Relaxed structures from a DFT study of the coincidence interface of Ru(0001) with TiN(001)

They can include metastable forms and reference structures, such as a clean host or a free molecule. Learned potentials proposed many of the starting structures, and made any amorphous part.

A periodic cell (N44Ru97Ti44), relaxed in r2SCAN with the first 38 atoms held:
185
Lattice="-2.7043 9.368 0 -10.8172 0 0 -0.429 -0.5017 21.4518" pbc="T T T"
Ru -6.169 0.293 1.012
Ru -3.477 0.538 1.045
Ru -7.546 2.673 1.003
Ru -8.953 5.018 1.04
Ru -3.407 5.162 1.017
Ru -7.522 7.28 1.045
Ru -4.799 7.563 1.004
Ru -1.977 2.789 1.058
Ru -0.594 0.414 1.151
Ru -4.868 2.747 1.183
Ru -6.193 5.008 1.183
Ru -10.296 7.384 1.209
Ru -12.857 7.419 1.335
Ru -8.88 0.386 1.368
Ru -10.228 2.742 1.431
Ru -11.549 5.067 1.425
Ti -6.295 1.341 20.322
N -5.931 3.42 20.312
Ti -7.97 3.885 20.334
N -7.658 6.037 20.347
N -5.206 7.596 20.342
Ti -7.273 8.098 20.336
N -9.36 8.602 20.344
N -10.891 -0.011 20.423
Ti -2.168 0.465 20.365
N -4.2 0.799 20.35
N -8.354 1.766 20.363
N -1.807 2.53 20.4
Ti -3.884 2.95 20.359
N -10.05 4.297 20.397
N -3.506 5.061 20.37
Ti -5.56 5.494 20.35
Ti -9.69 6.379 20.362
N -11.797 6.827 20.419
Ti -3.165 7.312 20.402
Ti -11.394 8.887 20.41
Ti -10.408 2.086 20.46
Ti -12.274 4.745 20.455
Ru -6.151 8.23 3.148
Ru -4.796 1.173 3.185
Ru -2.081 1.18 3.218
Ru -6.155 3.504 3.239
Ru -3.436 3.531 3.227
Ru -7.499 5.837 3.205
Ru -4.79 5.895 3.196
Ru -8.834 8.177 3.193
Ru -3.466 8.207 3.243
Ru -7.461 1.17 3.264
Ru -8.822 3.537 3.312
Ru -10.174 5.877 3.341
Ru -2.121 5.86 3.344
Ru -10.218 1.185 3.394
Ru -11.592 3.517 3.395
Ru -11.552 8.213 3.383
Ru -3.439 0.399 5.342
Ru -4.775 2.726 5.344
Ru -6.129 5.106 5.345
Ru -7.493 7.427 5.338
Ru -4.798 7.424 5.346
Ru -8.848 0.412 5.425
Ru -6.13 0.387 5.35
Ru -0.767 0.387 5.397
Ru -7.494 2.732 5.361
Ru -2.114 2.721 5.395
Ru -10.206 2.755 5.434
Ru -11.558 5.096 5.449
Ru -8.838 5.091 5.378
Ru -3.463 5.074 5.371
Ru -12.936 7.424 5.428
Ru -10.178 7.431 5.388
Ru -6.11 3.546 7.379
Ru -6.128 8.194 7.437
Ru -10.253 1.197 7.527
Ru -7.49 1.175 7.498
Ru -4.792 1.173 7.468
Ru -2.065 1.18 7.544
Ru -11.562 3.522 7.544
Ru -3.411 3.543 7.52
Ru -8.885 3.552 7.494
Ru -10.198 5.891 7.537
Ru -7.494 5.867 7.462
Ru -4.759 5.894 7.504
Ru -2.109 5.872 7.548
Ru -11.559 8.175 7.484
Ru -8.849 8.213 7.488
Ru -3.449 8.222 7.532
Ru -7.462 2.865 9.4
Ru -8.99 0.318 9.497
Ru -3.385 0.335 9.535
Ru -4.792 2.799 9.488
Ru -6.095 5.062 9.518
Ru -7.465 7.419 9.534
Ru -6.146 0.408 9.631
Ru -8.878 5.085 9.612
Ru -10.254 7.455 9.645
Ru -2.096 2.72 9.687
Ru -10.191 2.764 9.719
Ru -11.551 5.11 9.673
Ru -3.449 5.077 9.683
Ru -4.793 7.437 9.702
Ru -12.907 7.459 9.722
Ru -0.737 0.401 9.809
Ru -8.141 1.578 11.307
Ru -4.408 1.363 11.463
Ru -7.411 5.839 11.529
Ru -6.189 3.465 11.551
Ru -8.81 7.974 11.579
Ru -11.594 3.628 11.724
Ru -2.039 5.909 11.717
Ru -6.241 8.185 11.724
Ru -4.881 5.804 11.875
Ru -10.288 5.958 11.884
Ru -3.433 8.081 11.902
Ru -3.423 3.567 12.022
Ru -11.534 8.368 11.974
Ru -2.08 0.963 12.118
Ru -8.793 3.796 12.112
Ru -10.368 1.53 12.235
Ru -6.384 0.793 12.463
Ti -5.831 3.486 13.974
Ti -7.72 6.016 13.997
Ti -4.146 0.76 14.115
Ti -8.437 1.716 14.121
Ti -1.766 2.632 14.1
N -3.814 3.04 14.092
N -8.073 3.817 14.092
Ti -10.204 4.275 14.148
Ti -3.401 5.185 14.102
N -5.511 5.569 14.052
N -9.795 6.336 14.111
Ti -11.853 6.772 14.11
N -3.113 7.299 14.109
Ti -5.17 7.62 14.076
N -7.252 8.097 14.101
N -11.46 8.877 14.121
Ti -10.83 -0.043 14.153
N -2.106 0.488 14.153
N -10.49 2.085 14.204
N -12.202 4.696 14.236
Ti -9.418 8.395 14.204
N -6.31 1.287 14.304
N -5.931 3.439 16.145
Ti -8.014 3.854 16.139
N -7.65 5.96 16.142
N -10.843 0.001 16.223
Ti -2.11 0.453 16.195
N -4.198 0.857 16.178
Ti -6.296 1.332 16.203
N -8.398 1.711 16.206
Ti -10.485 2.121 16.222
N -1.756 2.568 16.218
Ti -3.836 3 16.177
N -10.114 4.254 16.225
N -3.471 5.13 16.199
Ti -5.562 5.533 16.171
Ti -9.752 6.344 16.23
N -11.834 6.814 16.213
Ti -3.11 7.265 16.231
N -5.188 7.671 16.172
Ti -7.263 8.077 16.197
N -9.372 8.498 16.229
Ti -11.472 8.919 16.22
Ti -12.216 4.7 16.259
N -8.764 -0.416 18.324
Ti -10.845 0.018 18.321
N -2.119 0.431 18.294
Ti -4.201 0.832 18.262
N -6.297 1.292 18.282
Ti -8.394 1.72 18.301
N -10.484 2.139 18.339
Ti -1.747 2.585 18.338
N -3.842 2.982 18.279
Ti -5.924 3.445 18.26
N -8.019 3.85 18.263
Ti -10.118 4.25 18.336
Ti -3.478 5.111 18.299
N -5.563 5.541 18.27
Ti -7.642 5.994 18.255
N -9.742 6.396 18.305
Ti -11.833 6.812 18.319
N -3.099 7.244 18.324
Ti -5.193 7.634 18.275
N -7.28 8.095 18.282
Ti -9.375 8.53 18.279
N -12.194 4.689 18.36

A periodic cell (N44Ru97Ti44), relaxed in r2SCAN with the first 38 atoms held:
185
Lattice="-2.7043 9.368 0 -10.8172 0 0 -0.429 -0.5017 21.4518" pbc="T T T"
Ru -6.169 0.293 1.012
Ru -3.477 0.538 1.045
Ru -7.546 2.673 1.003
Ru -8.953 5.018 1.04
Ru -3.407 5.162 1.017
Ru -7.522 7.28 1.045
Ru -4.799 7.563 1.004
Ru -1.977 2.789 1.058
Ru -0.594 0.414 1.151
Ru -4.868 2.747 1.183
Ru -6.193 5.008 1.183
Ru -10.296 7.384 1.209
Ru -12.857 7.419 1.335
Ru -8.88 0.386 1.368
Ru -10.228 2.742 1.431
Ru -11.549 5.067 1.425
Ti -6.295 1.341 20.322
N -5.931 3.42 20.312
Ti -7.97 3.885 20.334
N -7.658 6.037 20.347
N -5.206 7.596 20.342
Ti -7.273 8.098 20.336
N -9.36 8.602 20.344
N -10.891 -0.011 20.423
Ti -2.168 0.465 20.365
N -4.2 0.799 20.35
N -8.354 1.766 20.363
N -1.807 2.53 20.4
Ti -3.884 2.95 20.359
N -10.05 4.297 20.397
N -3.506 5.061 20.37
Ti -5.56 5.494 20.35
Ti -9.69 6.379 20.362
N -11.797 6.827 20.419
Ti -3.165 7.312 20.402
Ti -11.394 8.887 20.41
Ti -10.408 2.086 20.46
Ti -12.274 4.745 20.455
Ru -6.141 8.221 3.15
Ru -4.782 1.171 3.187
Ru -2.064 1.169 3.213
Ru -6.146 3.495 3.233
Ru -3.422 3.523 3.217
Ru -7.487 5.831 3.208
Ru -4.78 5.883 3.201
Ru -8.819 8.167 3.199
Ru -7.453 1.163 3.263
Ru -8.806 3.522 3.315
Ru -10.157 5.866 3.343
Ru -2.11 5.855 3.336
Ru -3.449 8.201 3.256
Ru -10.202 1.179 3.398
Ru -11.573 3.507 3.395
Ru -11.533 8.209 3.378
Ru -6.112 0.372 5.34
Ru -3.404 0.373 5.334
Ru -4.757 2.74 5.349
Ru -6.118 5.072 5.349
Ru -7.461 7.411 5.346
Ru -4.777 7.415 5.349
Ru -8.822 0.396 5.434
Ru -0.728 0.373 5.407
Ru -7.464 2.722 5.366
Ru -2.09 2.708 5.385
Ru -11.535 5.073 5.436
Ru -8.803 5.067 5.375
Ru -3.427 5.052 5.362
Ru -12.896 7.413 5.419
Ru -10.167 7.42 5.403
Ru -10.169 2.736 5.455
Ru -4.732 1.179 7.382
Ru -4.732 5.825 7.442
Ru -7.48 1.177 7.498
Ru -2.014 1.179 7.526
Ru -11.531 3.501 7.548
Ru -8.806 3.513 7.537
Ru -6.107 3.505 7.46
Ru -3.363 3.524 7.513
Ru -10.161 5.823 7.479
Ru -7.46 5.853 7.48
Ru -2.057 5.853 7.525
Ru -11.549 8.205 7.543
Ru -8.796 8.188 7.485
Ru -6.102 8.183 7.473
Ru -3.379 8.194 7.536
Ru -10.164 1.156 7.566
Ru -6.055 0.49 9.431
Ru -3.402 0.451 9.488
Ru -4.685 2.698 9.523
Ru -6.048 5.065 9.523
Ru -10.269 7.323 9.505
Ru -4.669 7.315 9.518
Ru -7.471 2.716 9.597
Ru -8.849 5.065 9.595
Ru -7.428 7.405 9.625
Ru -0.679 0.348 9.73
Ru -10.138 2.738 9.705
Ru -2.03 2.706 9.707
Ru -11.476 5.083 9.685
Ru -3.395 5.063 9.691
Ru -8.787 0.395 9.754
Ru -12.853 7.42 9.765
Ru -9.283 8.458 11.329
Ru -5.567 8.398 11.441
Ru -6 3.473 11.509
Ru -7.417 5.587 11.528
Ru -4.709 1.118 11.58
Ru -11.424 3.574 11.728
Ru -10.134 1.269 11.817
Ru -12.783 5.812 11.767
Ru -3.4 3.442 11.921
Ru -8.805 3.562 11.928
Ru -4.851 5.786 11.878
Ru -1.955 1.219 12.024
Ru -7.298 1.334 11.964
Ru -10.124 5.929 12.001
Ru -3.272 7.947 12.139
Ru -11.544 8.432 12.213
Ru -7.477 7.748 12.468
Ti -4.153 0.903 14.015
N -6.393 1.281 14.041
Ti -5.933 3.405 13.964
Ti -10.926 0.081 14.134
N -2.147 0.515 14.119
Ti -8.503 1.774 14.125
Ti -1.75 2.665 14.129
N -3.844 3.044 14.074
N -8.105 3.816 14.091
Ti -10.197 4.24 14.117
Ti -3.461 5.136 14.074
N -5.547 5.581 14.061
N -9.789 6.35 14.114
Ti -11.851 6.754 14.143
Ti -5.173 7.634 14.098
Ti -9.486 8.589 14.116
N -10.515 2.12 14.171
N -12.226 4.717 14.191
Ti -7.727 5.867 14.18
N -3.135 7.32 14.151
N -11.526 8.913 14.197
N -7.329 8.12 14.321
N -5.955 3.423 16.128
N -10.882 0.028 16.222
Ti -2.155 0.476 16.197
N -4.24 0.897 16.163
Ti -6.323 1.319 16.155
N -8.42 1.717 16.203
N -1.776 2.583 16.218
Ti -3.865 3.004 16.185
Ti -8.049 3.828 16.2
N -10.135 4.268 16.223
Ti -12.232 4.711 16.249
N -3.49 5.133 16.183
Ti -5.567 5.524 16.174
N -7.672 5.953 16.205
Ti -9.773 6.391 16.199
N -11.855 6.825 16.22
Ti -3.126 7.291 16.209
N -5.209 7.681 16.19
Ti -7.298 8.132 16.212
N -9.414 8.539 16.192
Ti -11.505 8.936 16.21
Ti -10.51 2.133 16.255
Ti -5.934 3.418 18.245
N -8.777 -0.408 18.32
Ti -10.86 0.028 18.324
N -2.131 0.437 18.296
Ti -4.218 0.864 18.271
N -6.31 1.299 18.26
Ti -8.404 1.732 18.296
Ti -1.758 2.589 18.328
N -3.854 2.987 18.279
N -8.031 3.851 18.278
Ti -10.132 4.255 18.335
Ti -3.493 5.111 18.294
N -5.572 5.542 18.274
Ti -7.659 5.979 18.258
N -9.757 6.405 18.298
Ti -11.846 6.811 18.322
N -3.111 7.248 18.316
Ti -5.194 7.651 18.286
N -7.296 8.107 18.287
Ti -9.391 8.566 18.283
N -10.496 2.148 18.354
N -12.206 4.696 18.353

A slab (N44Ru96Ti44), relaxed in r2SCAN with the first 38 atoms held:
184
Lattice="-2.7043 9.368 0 -10.8172 0 0 0 0 32.4572" pbc="T T F"
Ti -6.295 1.341 12.85
N -5.931 3.42 12.84
Ti -2.168 0.465 12.893
N -4.2 0.799 12.878
N -8.354 1.766 12.891
N -1.807 2.53 12.928
Ti -3.884 2.95 12.887
Ti -7.97 3.885 12.862
N -10.05 4.297 12.924
N -3.506 5.061 12.897
Ti -5.56 5.494 12.878
N -7.658 6.037 12.875
Ti -9.69 6.379 12.89
N -11.797 6.827 12.947
Ti -3.165 7.312 12.93
N -5.206 7.596 12.87
Ti -7.273 8.098 12.864
N -9.36 8.602 12.872
Ti -11.394 8.887 12.938
Ti -10.408 2.086 12.988
Ti -1.456 4.745 12.983
N -2.778 9.357 12.951
Ru -3.906 0.036 15.025
Ru -7.975 2.171 14.982
Ru -2.406 2.287 15.038
Ru -9.382 4.516 15.02
Ru -3.836 4.66 14.997
Ru -7.951 6.779 15.024
Ru -5.228 7.061 14.984
Ru -9.302 9.159 14.992
Ru -3.728 9.281 15.131
Ru -5.297 2.245 15.162
Ru -6.622 4.506 15.163
Ru -10.725 6.883 15.189
Ru -2.468 6.917 15.315
Ru -12.013 9.252 15.348
Ru -10.657 2.24 15.41
Ru -11.978 4.565 15.405
N -6.299 1.291 6.538
N -3.835 2.989 6.545
N -8.022 3.845 6.542
N -5.558 5.545 6.54
N -9.744 6.399 6.55
N -7.281 8.102 6.538
N -2.114 0.433 6.552
N -10.48 2.142 6.554
N -1.379 4.692 6.557
N -3.097 7.245 6.556
N -11.465 8.956 6.555
Ti -0.027 0.013 6.721
Ti -4.201 0.863 6.699
Ti -8.397 1.717 6.711
Ti -1.741 2.566 6.719
Ti -5.929 3.415 6.692
Ti -10.117 4.268 6.718
Ti -3.46 5.118 6.713
Ti -7.658 5.97 6.698
Ti -11.83 6.824 6.72
Ti -5.185 7.674 6.705
Ti -9.377 8.53 6.704
N -0.027 0.013 8.698
Ti -2.117 0.436 8.702
N -4.208 0.862 8.667
Ti -6.301 1.29 8.686
N -8.392 1.713 8.686
Ti -10.48 2.137 8.712
N -1.746 2.568 8.7
Ti -3.836 2.988 8.693
N -5.929 3.417 8.658
Ti -8.023 3.848 8.689
N -10.112 4.267 8.699
Ti -1.377 4.697 8.714
N -3.466 5.122 8.688
Ti -5.556 5.544 8.685
N -7.65 5.972 8.667
Ti -9.741 6.398 8.699
N -11.831 6.823 8.695
Ti -3.099 7.254 8.71
N -5.189 7.675 8.678
Ti -7.281 8.099 8.685
N -9.373 8.527 8.676
Ti -11.465 8.948 8.71
Ti -4.197 0.842 10.747
Ti -5.926 3.421 10.738
Ti -7.655 5.995 10.745
Ti -0.029 0.017 10.795
N -2.116 0.431 10.82
N -6.299 1.293 10.793
Ti -8.397 1.726 10.773
Ti -1.742 2.575 10.807
N -3.837 2.981 10.809
N -8.021 3.852 10.8
Ti -10.118 4.258 10.81
Ti -3.467 5.105 10.776
N -5.56 5.541 10.799
N -9.743 6.402 10.819
Ti -11.83 6.813 10.793
N -3.096 7.245 10.839
Ti -5.184 7.648 10.762
N -7.282 8.102 10.794
Ti -9.378 8.551 10.76
N -11.467 8.955 10.841
N -10.481 2.142 10.856
N -1.377 4.691 10.857
Ru -5.228 0.675 17.188
Ru -2.516 0.671 17.212
Ru -6.589 2.997 17.243
Ru -3.876 3.025 17.226
Ru -7.929 5.33 17.213
Ru -5.23 5.385 17.204
Ru -9.264 7.673 17.196
Ru -6.586 7.727 17.152
Ru -3.894 7.7 17.248
Ru -7.894 0.669 17.262
Ru -9.245 3.03 17.312
Ru -10.596 5.375 17.337
Ru -2.552 5.354 17.34
Ru -10.644 0.679 17.392
Ru -1.202 3.008 17.389
Ru -11.976 7.712 17.375
Ru -7.921 2.227 19.394
Ru -5.225 2.232 19.372
Ru -2.554 2.221 19.393
Ru -10.623 2.251 19.438
Ru -11.985 4.591 19.428
Ru -9.27 4.578 19.409
Ru -6.572 4.579 19.372
Ru -3.902 4.571 19.378
Ru -10.618 6.924 19.416
Ru -7.92 6.918 19.359
Ru -5.245 6.922 19.362
Ru -2.537 6.924 19.419
Ru -9.268 9.25 19.369
Ru -11.971 9.272 19.434
Ru -6.583 9.258 19.356
Ru -3.899 9.254 19.401
Ru -10.642 0.674 21.55
Ru -5.226 0.676 21.516
Ru -2.53 0.678 21.543
Ru -6.576 3.019 21.524
Ru -3.881 3.022 21.544
Ru -1.182 3.016 21.542
Ru -7.924 5.363 21.527
Ru -5.231 5.365 21.535
Ru -2.534 5.36 21.54
Ru -9.273 7.703 21.532
Ru -6.582 7.704 21.52
Ru -3.885 7.704 21.538
Ru -7.922 0.675 21.552
Ru -9.278 3.018 21.564
Ru -10.632 5.361 21.56
Ru -11.987 7.7 21.557
Ru -10.641 2.239 23.688
Ru -7.928 2.239 23.679
Ru -5.233 2.234 23.682
Ru -2.532 2.238 23.683
Ru -11.995 4.58 23.688
Ru -9.281 4.582 23.682
Ru -6.583 4.579 23.682
Ru -3.883 4.58 23.678
Ru -10.634 6.924 23.684
Ru -7.933 6.922 23.677
Ru -5.236 6.921 23.676
Ru -2.532 6.922 23.686
Ru -11.99 9.266 23.685
Ru -9.282 9.264 23.677
Ru -6.587 9.261 23.674
Ru -3.884 9.264 23.683
Ru -10.64 0.675 25.725
Ru -7.934 0.676 25.728
Ru -5.229 0.677 25.725
Ru -2.534 0.679 25.727
Ru -9.289 3.02 25.73
Ru -6.581 3.019 25.726
Ru -3.886 3.019 25.728
Ru -1.175 3.017 25.726
Ru -10.643 5.363 25.729
Ru -7.932 5.362 25.727
Ru -5.236 5.36 25.727
Ru -2.527 5.363 25.725
Ru -11.993 7.701 25.726
Ru -9.284 7.702 25.727
Ru -6.584 7.702 25.725
Ru -3.883 7.706 25.725

A slab (N44Ru96Ti44), relaxed in r2SCAN with the first 38 atoms held:
184
Lattice="-2.7043 9.368 0 -10.8172 0 0 0 0 32.7123" pbc="T T F"
Ti -2.168 0.465 15.315
N -4.2 0.799 15.3
Ti -6.295 1.341 15.272
N -8.354 1.766 15.313
N -1.807 2.53 15.35
Ti -3.884 2.95 15.309
N -5.931 3.42 15.262
Ti -7.97 3.885 15.284
N -10.05 4.297 15.346
N -3.506 5.061 15.319
Ti -5.56 5.494 15.3
N -7.658 6.037 15.297
Ti -9.69 6.379 15.312
N -5.206 7.596 15.292
Ti -7.273 8.098 15.286
N -9.36 8.602 15.294
Ti -10.408 2.086 15.41
Ti -1.456 4.745 15.405
N -11.797 6.827 15.369
Ti -3.165 7.312 15.352
Ti -11.394 8.887 15.36
N -2.778 9.357 15.373
Ru -3.906 0.036 17.447
Ru -7.975 2.171 17.404
Ru -9.382 4.516 17.442
Ru -3.836 4.66 17.419
Ru -7.951 6.779 17.447
Ru -5.228 7.061 17.406
Ru -9.302 9.159 17.414
Ru -2.406 2.287 17.46
Ru -5.297 2.245 17.584
Ru -6.622 4.506 17.585
Ru -10.725 6.883 17.611
Ru -3.728 9.281 17.553
Ru -2.468 6.917 17.737
Ru -10.657 2.24 17.832
Ru -11.978 4.565 17.827
Ru -12.013 9.252 17.77
Ru -4.57 1.16 6.366
Ru -5.976 3.433 6.387
Ru -7.602 5.952 6.391
Ru -9.01 8.225 6.367
Ru -11.514 3.643 6.679
Ru -2.063 5.742 6.681
Ru -7.095 1.236 7.037
Ru -3.354 3.441 7.048
Ru -10.223 5.944 7.049
Ru -6.483 8.15 7.035
Ru -2.041 0.917 7.117
Ru -10.145 1.52 7.124
Ru -8.531 3.615 7.079
Ru -5.046 5.77 7.078
Ru -3.431 7.866 7.127
Ru -11.535 8.472 7.116
Ti -4.197 0.882 8.823
Ti -5.908 3.43 8.78
Ti -7.675 5.96 8.788
Ti -9.386 8.503 8.827
N -6.326 1.278 8.939
N -7.255 8.107 8.937
Ti -1.708 2.647 8.968
N -3.837 3.027 8.981
N -8.036 3.838 9.004
Ti -10.198 4.24 8.997
Ti -3.38 5.145 8.995
N -5.545 5.549 9.001
N -9.742 6.361 8.984
Ti -11.867 6.742 8.967
Ti -0.025 0.01 9.062
N -2.106 0.495 9.066
Ti -8.428 1.721 9.068
N -10.473 2.101 9.076
N -3.104 7.286 9.078
Ti -5.153 7.66 9.064
N -11.471 8.895 9.068
N -1.378 4.69 9.268
N -0.028 0.012 11.147
Ti -2.151 0.482 11.101
N -4.221 0.873 11.052
Ti -6.289 1.291 11.071
N -8.385 1.708 11.131
N -1.752 2.565 11.144
Ti -3.841 2.99 11.085
N -5.931 3.415 11.05
Ti -8.015 3.872 11.083
N -10.102 4.262 11.141
N -3.473 5.123 11.133
Ti -5.564 5.515 11.081
N -7.651 5.974 11.056
Ti -9.735 6.384 11.093
N -11.825 6.82 11.136
N -5.196 7.679 11.126
Ti -7.295 8.104 11.071
N -9.36 8.514 11.061
Ti -11.428 8.893 11.117
Ti -10.482 2.112 11.167
Ti -1.381 4.708 11.21
Ti -3.096 7.283 11.164
Ti -0.025 0.02 13.248
N -2.121 0.434 13.219
Ti -4.218 0.839 13.181
N -6.294 1.291 13.183
Ti -8.379 1.72 13.216
N -3.844 2.98 13.205
Ti -5.927 3.415 13.171
N -8.015 3.854 13.194
Ti -3.484 5.114 13.239
N -5.567 5.539 13.196
Ti -7.645 6 13.177
N -9.738 6.404 13.216
Ti -5.2 7.649 13.208
N -7.284 8.103 13.185
Ti -9.36 8.553 13.197
N -11.462 8.953 13.242
N -10.479 2.142 13.271
Ti -1.745 2.586 13.274
Ti -10.109 4.248 13.268
N -1.373 4.688 13.308
Ti -11.827 6.809 13.261
N -3.098 7.244 13.255
Ru -5.223 0.676 19.609
Ru -2.514 0.672 19.639
Ru -7.923 5.332 19.636
Ru -5.227 5.388 19.631
Ru -9.26 7.672 19.622
Ru -6.584 7.727 19.574
Ru -7.892 0.666 19.688
Ru -9.248 3.03 19.74
Ru -6.582 2.999 19.666
Ru -3.872 3.026 19.656
Ru -3.895 7.702 19.669
Ru -10.642 0.681 19.82
Ru -1.199 3.012 19.819
Ru -10.598 5.375 19.764
Ru -2.551 5.356 19.765
Ru -11.975 7.714 19.801
Ru -7.918 2.226 21.826
Ru -5.224 2.232 21.811
Ru -2.549 2.219 21.832
Ru -9.267 4.577 21.841
Ru -6.572 4.582 21.812
Ru -3.898 4.571 21.818
Ru -7.92 6.919 21.801
Ru -5.239 6.921 21.803
Ru -9.265 9.249 21.806
Ru -6.578 9.258 21.795
Ru -3.895 9.251 21.84
Ru -10.622 2.249 21.877
Ru -11.983 4.591 21.867
Ru -10.616 6.923 21.853
Ru -2.535 6.924 21.857
Ru -11.97 9.271 21.872
Ru -5.222 0.673 23.945
Ru -10.635 0.674 23.986
Ru -7.915 0.674 23.986
Ru -2.525 0.675 23.976
Ru -9.271 3.017 23.997
Ru -6.572 3.018 23.952
Ru -3.875 3.02 23.972
Ru -1.175 3.017 23.977
Ru -10.627 5.358 23.993
Ru -7.921 5.362 23.957
Ru -5.226 5.365 23.965
Ru -2.527 5.36 23.976
Ru -11.983 7.7 23.991
Ru -9.269 7.703 23.966
Ru -6.577 7.704 23.951
Ru -3.879 7.702 23.975
Ru -10.627 2.239 26.033
Ru -7.924 2.235 26.022
Ru -5.218 2.238 26.013
Ru -2.533 2.232 26.022
Ru -11.979 4.579 26.032
Ru -9.28 4.58 26.026
Ru -6.569 4.581 26.014
Ru -3.885 4.579 26.018
Ru -10.631 6.923 26.027
Ru -7.922 6.917 26.013
Ru -5.232 6.921 26.015
Ru -2.52 6.918 26.029
Ru -11.98 9.264 26.031
Ru -9.274 9.259 26.017
Ru -6.577 9.265 26.012
Ru -3.88 9.257 26.026

A slab (N44Ru96Ti44, net moment 3.6 μB), relaxed in r2SCAN with the first 38 atoms held:
184
Lattice="-2.7043 9.368 0 -10.8172 0 0 0 0 32.7123" pbc="T T F"
Ti -2.168 0.465 15.315
N -4.2 0.799 15.3
Ti -6.295 1.341 15.272
N -8.354 1.766 15.313
N -1.807 2.53 15.35
Ti -3.884 2.95 15.309
N -5.931 3.42 15.262
Ti -7.97 3.885 15.284
N -10.05 4.297 15.346
N -3.506 5.061 15.319
Ti -5.56 5.494 15.3
N -7.658 6.037 15.297
Ti -9.69 6.379 15.312
N -5.206 7.596 15.292
Ti -7.273 8.098 15.286
N -9.36 8.602 15.294
Ti -10.408 2.086 15.41
Ti -1.456 4.745 15.405
N -11.797 6.827 15.369
Ti -3.165 7.312 15.352
Ti -11.394 8.887 15.36
N -2.778 9.357 15.373
Ru -3.906 0.036 17.447
Ru -7.975 2.171 17.404
Ru -9.382 4.516 17.442
Ru -3.836 4.66 17.419
Ru -7.951 6.779 17.447
Ru -5.228 7.061 17.406
Ru -9.302 9.159 17.414
Ru -2.406 2.287 17.46
Ru -5.297 2.245 17.584
Ru -6.622 4.506 17.585
Ru -10.725 6.883 17.611
Ru -3.728 9.281 17.553
Ru -2.468 6.917 17.737
Ru -10.657 2.24 17.832
Ru -11.978 4.565 17.827
Ru -12.013 9.252 17.77
Ru -4.597 1.153 6.341
Ru -8.981 8.236 6.342
Ru -5.982 3.456 6.38
Ru -7.594 5.932 6.382
Ru -11.574 3.595 6.687
Ru -2.004 5.791 6.688
Ru -7.124 1.246 7.031
Ru -6.452 8.144 7.03
Ru -2.001 0.932 7.117
Ru -10.09 1.514 7.127
Ru -3.362 3.45 7.054
Ru -8.522 3.616 7.077
Ru -5.055 5.772 7.076
Ru -10.214 5.937 7.053
Ru -3.484 7.875 7.13
Ru -11.573 8.459 7.115
Ti -4.189 0.874 8.828
Ti -5.909 3.422 8.771
Ti -7.673 5.97 8.777
Ti -9.393 8.514 8.831
N -6.323 1.277 8.938
N -7.257 8.11 8.937
Ti -1.713 2.646 8.977
N -3.842 3.023 8.988
N -8.036 3.842 9.003
Ti -10.198 4.241 8.999
Ti -3.379 5.147 8.997
N -5.544 5.547 9.001
N -9.736 6.367 8.989
Ti -11.861 6.746 8.975
Ti -0.025 0.012 9.05
N -2.107 0.497 9.065
Ti -8.423 1.725 9.074
N -10.471 2.108 9.074
N -3.106 7.282 9.076
Ti -5.157 7.658 9.07
N -11.469 8.895 9.067
N -1.378 4.692 9.257
N -0.028 0.013 11.144
Ti -2.147 0.482 11.102
N -4.218 0.871 11.052
Ti -6.288 1.293 11.072
N -8.384 1.709 11.134
N -1.75 2.567 11.145
Ti -3.842 2.987 11.081
N -5.93 3.415 11.05
Ti -8.015 3.877 11.083
N -10.102 4.265 11.14
N -3.473 5.122 11.133
Ti -5.564 5.512 11.081
N -7.652 5.977 11.057
Ti -9.734 6.39 11.089
N -11.825 6.82 11.137
N -5.196 7.68 11.129
Ti -7.296 8.104 11.071
N -9.362 8.518 11.062
Ti -11.432 8.895 11.118
Ti -10.482 2.107 11.166
Ti -1.381 4.709 11.21
Ti -3.095 7.29 11.164
N -2.121 0.434 13.218
Ti -4.218 0.838 13.185
N -6.293 1.292 13.182
Ti -8.379 1.722 13.217
N -3.844 2.981 13.204
Ti -5.925 3.416 13.172
N -8.015 3.856 13.194
Ti -3.483 5.115 13.239
N -5.567 5.539 13.196
Ti -7.646 6 13.178
N -9.737 6.404 13.215
Ti -5.2 7.649 13.208
N -7.284 8.104 13.185
Ti -9.36 8.555 13.2
N -11.462 8.955 13.241
Ti -0.024 0.021 13.251
N -10.479 2.143 13.271
Ti -1.745 2.587 13.272
Ti -10.109 4.248 13.268
N -1.373 4.689 13.307
Ti -11.827 6.808 13.26
N -3.098 7.244 13.255
Ru -5.222 0.675 19.609
Ru -2.514 0.672 19.639
Ru -7.923 5.332 19.636
Ru -5.227 5.387 19.631
Ru -9.26 7.672 19.622
Ru -6.584 7.727 19.574
Ru -7.892 0.666 19.688
Ru -9.247 3.03 19.741
Ru -6.582 2.999 19.665
Ru -3.872 3.025 19.656
Ru -3.895 7.701 19.669
Ru -10.642 0.681 19.82
Ru -1.199 3.012 19.819
Ru -10.598 5.375 19.764
Ru -2.551 5.356 19.765
Ru -11.975 7.713 19.801
Ru -7.917 2.225 21.826
Ru -5.224 2.232 21.811
Ru -2.549 2.218 21.832
Ru -9.267 4.576 21.841
Ru -6.572 4.581 21.812
Ru -3.897 4.571 21.818
Ru -7.92 6.919 21.801
Ru -5.239 6.921 21.803
Ru -9.265 9.249 21.806
Ru -6.578 9.257 21.795
Ru -3.895 9.251 21.84
Ru -10.621 2.248 21.877
Ru -11.983 4.591 21.867
Ru -10.616 6.923 21.853
Ru -2.535 6.924 21.857
Ru -11.97 9.27 21.873
Ru -5.222 0.672 23.945
Ru -10.635 0.674 23.986
Ru -7.915 0.673 23.986
Ru -2.525 0.675 23.977
Ru -9.271 3.016 23.997
Ru -6.572 3.017 23.952
Ru -3.875 3.02 23.972
Ru -1.174 3.016 23.977
Ru -10.626 5.358 23.993
Ru -7.92 5.362 23.958
Ru -5.226 5.364 23.965
Ru -2.527 5.359 23.976
Ru -11.983 7.699 23.991
Ru -9.269 7.702 23.966
Ru -6.577 7.703 23.951
Ru -3.879 7.702 23.975
Ru -10.627 2.238 26.033
Ru -7.923 2.234 26.022
Ru -5.218 2.237 26.013
Ru -2.533 2.231 26.022
Ru -11.979 4.578 26.032
Ru -9.28 4.58 26.026
Ru -6.569 4.58 26.014
Ru -3.885 4.578 26.018
Ru -10.63 6.922 26.027
Ru -7.922 6.916 26.013
Ru -5.232 6.921 26.015
Ru -2.52 6.917 26.029
Ru -11.979 9.263 26.031
Ru -9.274 9.259 26.017
Ru -6.576 9.264 26.012
Ru -3.88 9.257 26.026
